Relaxed structures from a DFT study of the etch step (*O)HfF3 + HCl(g) → *OH + HfClF3(g) (HCl breaking the last Hf-O back bond; once the site has reacted with 2 HF; Hf in place of the reacting Si atom; the site also has a dative bond to *OH) on α-cristobalite SiO2(101) with 4.9 single silanols per nm²

They can include metastable forms, forms that only their symmetry keeps from distorting, and reference structures, such as a clean host or a free molecule. Many lattices were held, and may come from another functional. Learned potentials proposed many of the starting structures, and made any amorphous part.

A slab (3 F, 17 H, 1 Hf, 63 O and 31 Si atoms), relaxed in r2SCAN+rVV10 with the first 40 atoms held:
115
Lattice="12.8567 0 0 -2.0524 12.6918 0 0 0 25" pbc="T T F"
H 7.08 2.814 6
H 3.353 5.987 6
H -0.375 9.16 6
H 8.755 12.333 6
H 1.73 0.184 6.474
H 10.859 3.357 6.474
H 7.132 6.53 6.474
H 3.405 9.703 6.474
O 5.86 1.102 7.332
O 2.133 4.275 7.332
O 11.262 7.448 7.332
O 7.535 10.621 7.332
Si 6.589 2.542 7.355
Si 2.862 5.715 7.355
Si -0.866 8.888 7.355
Si 8.264 12.061 7.355
Si 2.254 0.295 7.843
O 9.267 0.518 7.774
Si 11.383 3.467 7.843
O 5.539 3.691 7.774
Si 7.656 6.64 7.843
O 1.812 6.864 7.774
Si 3.929 9.813 7.843
O 10.941 10.037 7.774
O 0 2.816 7.898
O 9.129 5.989 7.898
O 5.402 9.162 7.898
O 1.675 12.335 7.898
Si 5.232 0.017 8.345
O 2.383 1.84 8.29
Si 1.505 3.19 8.345
O 11.512 5.013 8.29
Si 10.634 6.363 8.345
O 7.785 8.186 8.29
Si 6.907 9.536 8.345
O 4.058 11.358 8.29
O 7.806 2.577 8.414
O 4.078 5.75 8.414
O 0.351 8.923 8.414
O 9.481 12.096 8.414
Si 9.104 1.719 8.85
Si 10.779 11.236 8.849
O 10.409 2.668 8.869
Si 5.377 4.893 8.854
O 6.678 5.851 8.862
Si 1.647 8.063 8.85
O 2.954 9.022 8.867
O -0.774 12.189 8.864
O 5.284 0.612 9.843
O 1.573 3.871 9.804
O 10.674 7.032 9.811
O 6.908 10.173 9.836
O 5.2 4.31 10.348
O 1.436 7.465 10.332
O 10.539 10.662 10.335
O 8.921 1.125 10.36
H 5.04 11.674 11.018
O 0.211 2.166 11.198
O 9.178 5.461 11.247
Si 4.593 0.406 11.301
Si 0.945 3.608 11.26
Si 10.038 6.829 11.278
O 5.534 8.482 11.317
Si 6.362 9.86 11.318
O 1.755 11.675 11.256
O 3.558 1.623 11.572
O -0.11 4.776 11.609
O 9.077 8.068 11.638
O 5.367 11.124 11.744
Si 9.568 1.47 11.803
Si 1.974 7.653 11.849
Si -1.73 10.855 11.832
Si 5.732 4.482 11.871
O -0.288 10.151 11.935
O 11.005 0.787 12.037
O 7.215 3.862 12.036
O 3.447 7.012 11.993
O 9.682 3.044 12.052
O 2.111 9.219 12.222
O -1.526 12.422 12.175
Si 12.568 1.111 12.32
Si 8.732 4.336 12.321
O 5.836 6.04 12.285
Si 1.224 10.57 12.322
O 5.746 0.408 12.405
O 2.103 3.64 12.387
O 11.219 6.78 12.375
Si 4.966 7.392 12.397
O 7.502 9.935 12.433
Si 3.401 2.739 12.744
O 4.716 3.674 12.83
Si -0.336 5.904 12.754
O 0.953 6.881 12.836
Si 8.862 9.142 12.839
O 10.1 10.177 12.872
O 8.625 0.768 12.983
H 9.205 0.301 13.625
O -0.097 1.756 13.799
O 8.869 4.857 13.841
O 1.29 11.194 13.818
Hf 4.843 12.204 13.754
O 5.154 7.961 13.896
H 4.712 8.793 14.13
H 0.786 1.671 14.19
O 3.042 2.063 14.177
H 9.746 5.081 14.18
O -0.695 5.202 14.173
F 3.982 10.501 14.151
O 8.736 8.467 14.292
H -0.295 4.349 14.373
H 1.957 10.805 14.395
H 3.71 1.516 14.608
H 7.883 8.105 14.553
F 6.521 11.657 14.624
F 6.138 0.533 15.174

A slab (3 F, 17 H, 1 Hf, 63 O and 31 Si atoms), relaxed in r2SCAN+rVV10 with the first 40 atoms held:
115
Lattice="12.8567 0 0 -2.0524 12.6918 0 0 0 25" pbc="T T F"
H 7.08 2.814 6
H 3.353 5.987 6
H -0.375 9.16 6
H 8.755 12.333 6
H 1.73 0.184 6.474
H 10.859 3.357 6.474
H 7.132 6.53 6.474
H 3.405 9.703 6.474
O 5.86 1.102 7.332
O 2.133 4.275 7.332
O 11.262 7.448 7.332
O 7.535 10.621 7.332
Si 6.589 2.542 7.355
Si 2.862 5.715 7.355
Si -0.866 8.888 7.355
Si 8.264 12.061 7.355
Si 2.254 0.295 7.843
O 9.267 0.518 7.774
Si 11.383 3.467 7.843
O 5.539 3.691 7.774
Si 7.656 6.64 7.843
O 1.812 6.864 7.774
Si 3.929 9.813 7.843
O 10.941 10.037 7.774
O 0 2.816 7.898
O 9.129 5.989 7.898
O 5.402 9.162 7.898
O 1.675 12.335 7.898
Si 5.232 0.017 8.345
O 2.383 1.84 8.29
Si 1.505 3.19 8.345
O 11.512 5.013 8.29
Si 10.634 6.363 8.345
O 7.785 8.186 8.29
Si 6.907 9.536 8.345
O 4.058 11.358 8.29
O 7.806 2.577 8.414
O 4.078 5.75 8.414
O 0.351 8.923 8.414
O 9.481 12.096 8.414
Si 9.103 1.718 8.844
Si 10.777 11.236 8.846
O 10.409 2.667 8.872
Si 5.378 4.891 8.851
O 6.677 5.853 8.862
Si 1.65 8.063 8.857
O 2.953 9.026 8.863
O -0.773 12.187 8.865
O 5.278 0.613 9.838
O 1.575 3.881 9.802
O 10.666 7.047 9.804
O 6.896 10.179 9.835
O 5.22 4.269 10.329
O 10.517 10.658 10.325
O 8.917 1.101 10.351
O 1.483 7.484 10.353
H 5.322 11.931 10.94
O 0.258 2.187 11.224
Si 4.652 0.492 11.33
Si 0.967 3.639 11.273
O 9.2 5.471 11.252
Si 10.036 6.854 11.274
Si 6.365 9.968 11.343
O 5.5 8.622 11.448
O 1.9 11.73 11.471
O 3.578 1.685 11.556
O -0.095 4.803 11.62
O 9.053 8.08 11.632
O 5.414 11.308 11.678
Si 9.616 1.463 11.765
Si 5.766 4.499 11.839
O -0.24 10.158 11.803
Si -1.694 10.846 11.799
O 11.05 0.777 11.947
Si 2.013 7.686 11.876
O 9.721 3.039 12.018
O 7.244 3.871 12.037
O 5.887 6.077 12.144
O 3.484 7.047 12.058
O -1.486 12.414 12.138
Si 12.601 1.094 12.299
Si 8.768 4.329 12.31
O 2.142 9.25 12.256
O 5.86 0.681 12.368
O 2.126 3.689 12.4
O 11.231 6.824 12.356
Si 5.018 7.406 12.431
O 7.558 10.052 12.41
Si 1.211 10.574 12.388
Si 3.431 2.791 12.742
Si -0.326 5.95 12.748
O 4.739 3.739 12.829
O 0.973 6.907 12.842
Si 8.877 9.182 12.816
O 10.166 10.155 12.862
O 8.665 0.802 12.962
Hf 4.818 12.325 13.698
O -0.128 1.687 13.804
O 8.935 4.811 13.841
H 8.938 1.086 13.855
O 0.997 11.042 13.91
O 5.302 7.792 13.971
F 5.014 10.43 14.088
H 0.737 1.595 14.227
O 3.102 2.08 14.165
H 9.821 5.029 14.163
O -0.727 5.273 14.171
H 5.098 8.706 14.232
O 8.701 8.525 14.274
H 1.738 11.449 14.388
H 3.749 1.466 14.536
H -0.205 4.53 14.49
H 7.882 8.052 14.462
F 3.158 12.357 14.739
F 7.757 0.488 15.188

A slab (18 H, 63 O and 31 Si atoms), relaxed in r2SCAN+rVV10 with the first 40 atoms held:
112
Lattice="12.8567 0 0 -2.0524 12.6918 0 0 0 25" pbc="T T F"
H 7.08 2.814 6
H 3.353 5.987 6
H -0.375 9.16 6
H 8.755 12.333 6
H 1.73 0.184 6.474
H 10.859 3.357 6.474
H 7.132 6.53 6.474
H 3.405 9.703 6.474
O 5.86 1.102 7.332
O 2.133 4.275 7.332
O 11.262 7.448 7.332
O 7.535 10.621 7.332
Si 6.589 2.542 7.355
Si 2.862 5.715 7.355
Si -0.866 8.888 7.355
Si 8.264 12.061 7.355
Si 2.254 0.295 7.843
O 9.267 0.518 7.774
Si 11.383 3.467 7.843
O 5.539 3.691 7.774
Si 7.656 6.64 7.843
O 1.812 6.864 7.774
Si 3.929 9.813 7.843
O 10.941 10.037 7.774
O 0 2.816 7.898
O 9.129 5.989 7.898
O 5.402 9.162 7.898
O 1.675 12.335 7.898
Si 5.232 0.017 8.345
O 2.383 1.84 8.29
Si 1.505 3.19 8.345
O 11.512 5.013 8.29
Si 10.634 6.363 8.345
O 7.785 8.186 8.29
Si 6.907 9.536 8.345
O 4.058 11.358 8.29
O 7.806 2.577 8.414
O 4.078 5.75 8.414
O 0.351 8.923 8.414
O 9.481 12.096 8.414
Si 9.108 1.723 8.84
O 10.408 2.678 8.866
Si 5.378 4.892 8.851
O 6.681 5.845 8.864
Si 1.651 8.066 8.854
O 2.955 9.019 8.865
Si 10.779 11.238 8.851
O -0.774 12.192 8.865
O 5.272 0.638 9.842
O 1.517 3.853 9.814
O 10.659 7.018 9.819
O 6.911 10.151 9.835
O 8.942 1.144 10.345
O 5.19 4.289 10.339
O 10.563 10.668 10.346
O 1.447 7.494 10.351
O 0.04 2.218 11.237
O 9.081 5.466 11.226
Si 9.949 6.835 11.249
Si 4.512 0.452 11.255
Si 0.832 3.633 11.251
O 5.521 8.434 11.271
Si 6.21 9.902 11.275
O 1.692 11.717 11.255
O 3.42 1.652 11.435
O -0.188 4.844 11.564
O 8.983 8.084 11.561
O 5.067 10.994 11.598
Si 9.449 1.472 11.838
Si 5.642 4.475 11.883
Si 1.916 7.711 11.888
Si 11.044 10.9 11.874
H 5.377 11.835 11.959
O 9.586 3.051 12.12
O 7.13 3.88 12.135
O 3.378 7.083 12.13
O -0.357 10.255 12.107
O 10.867 0.817 12.218
O -1.666 12.474 12.215
Si 8.658 4.363 12.335
O 5.734 6.026 12.29
O 2.025 9.278 12.263
Si 12.439 1.166 12.388
O 1.989 3.659 12.385
O 11.093 6.799 12.395
Si 4.932 7.426 12.403
O 7.386 10.019 12.39
Si 1.185 10.65 12.365
O 5.491 0.563 12.544
H 6.401 0.892 12.495
Si 3.277 2.711 12.659
Si -0.428 5.948 12.728
Si 8.713 9.17 12.736
O 8.276 0.771 12.76
O 4.594 3.643 12.795
O 0.842 6.941 12.831
O 9.976 10.178 12.851
H 8.478 0.644 13.692
O 8.9 4.969 13.827
O 1.336 11.323 13.847
O -0.139 1.823 13.851
O 5.105 8.058 13.884
O 2.899 1.927 14.042
H 0.789 1.797 14.137
H 9.823 4.974 14.124
O -0.787 5.205 14.135
O 8.378 8.417 14.141
H 3.295 1.056 14.172
H 6.009 8.185 14.199
H -0.351 4.364 14.32
H 8.795 7.566 14.314
H 2.2 11.212 14.255

A slab (18 H, 63 O and 31 Si atoms), relaxed in r2SCAN+rVV10 with the first 40 atoms held:
112
Lattice="12.8567 0 0 -2.0524 12.6918 0 0 0 25" pbc="T T F"
H 7.08 2.814 6
H 3.353 5.987 6
H -0.375 9.16 6
H 8.755 12.333 6
H 1.73 0.184 6.474
H 10.859 3.357 6.474
H 7.132 6.53 6.474
H 3.405 9.703 6.474
O 5.86 1.102 7.332
O 2.133 4.275 7.332
O 11.262 7.448 7.332
O 7.535 10.621 7.332
Si 6.589 2.542 7.355
Si 2.862 5.715 7.355
Si -0.866 8.888 7.355
Si 8.264 12.061 7.355
Si 2.254 0.295 7.843
O 9.267 0.518 7.774
Si 11.383 3.467 7.843
O 5.539 3.691 7.774
Si 7.656 6.64 7.843
O 1.812 6.864 7.774
Si 3.929 9.813 7.843
O 10.941 10.037 7.774
O 0 2.816 7.898
O 9.129 5.989 7.898
O 5.402 9.162 7.898
O 1.675 12.335 7.898
Si 5.232 0.017 8.345
O 2.383 1.84 8.29
Si 1.505 3.19 8.345
O 11.512 5.013 8.29
Si 10.634 6.363 8.345
O 7.785 8.186 8.29
Si 6.907 9.536 8.345
O 4.058 11.358 8.29
O 7.806 2.577 8.414
O 4.078 5.75 8.414
O 0.351 8.923 8.414
O 9.481 12.096 8.414
Si 9.111 1.722 8.85
Si 10.778 11.238 8.846
O 10.408 2.68 8.862
Si 5.378 4.893 8.852
O 6.678 5.85 8.865
Si 1.647 8.066 8.851
O 2.954 9.024 8.87
O -0.769 12.186 8.865
O 1.533 3.845 9.816
O 10.637 7.005 9.826
O 6.929 10.143 9.84
O 5.308 0.58 9.868
O 8.943 1.131 10.34
O 5.178 4.303 10.339
O 1.415 7.51 10.347
O 10.544 10.657 10.329
H 4.82 11.493 10.943
O 0.066 2.171 11.201
Si 0.839 3.594 11.246
Si 4.565 0.486 11.309
O 9.147 5.387 11.257
Si 9.971 6.782 11.279
O 5.502 8.467 11.299
Si 6.31 9.87 11.304
O 3.446 1.657 11.442
O 1.811 11.715 11.377
O -0.186 4.798 11.562
O 8.982 8.008 11.628
O 5.309 11.108 11.681
Si 11.078 10.874 11.839
Si 9.424 1.4 11.871
Si 5.651 4.476 11.88
Si 1.912 7.679 11.877
O 3.385 7.043 12.029
O -0.313 10.212 11.984
O 10.883 0.753 12.128
O 7.125 3.859 12.095
O 9.556 2.972 12.198
O -1.627 12.441 12.199
Si 12.438 1.12 12.345
O 5.757 6.032 12.296
O 2.043 9.237 12.315
O 1.98 3.622 12.395
Si 8.655 4.304 12.367
O 11.143 6.773 12.391
Si 4.919 7.401 12.382
O 7.442 9.923 12.444
Si 1.198 10.618 12.39
O 5.555 0.683 12.559
H 6.503 0.912 12.571
H 6.045 12.481 12.614
Si 3.293 2.716 12.674
Si -0.404 5.895 12.739
O 8.302 0.722 12.83
O 4.586 3.678 12.797
O 0.875 6.889 12.832
Si 8.804 9.113 12.81
O 10.051 10.14 12.84
O -0.16 1.791 13.808
O 8.788 4.933 13.854
O 5.134 7.957 13.892
O 1.281 11.293 13.871
H 0.758 1.749 14.119
O 2.948 1.935 14.062
O -0.727 5.156 14.149
H 4.74 8.799 14.136
H 9.68 5.078 14.196
H 3.491 1.167 14.278
H -0.406 4.254 14.269
O 8.723 8.455 14.28
H 8.04 7.798 14.446
H 0.888 10.811 14.603
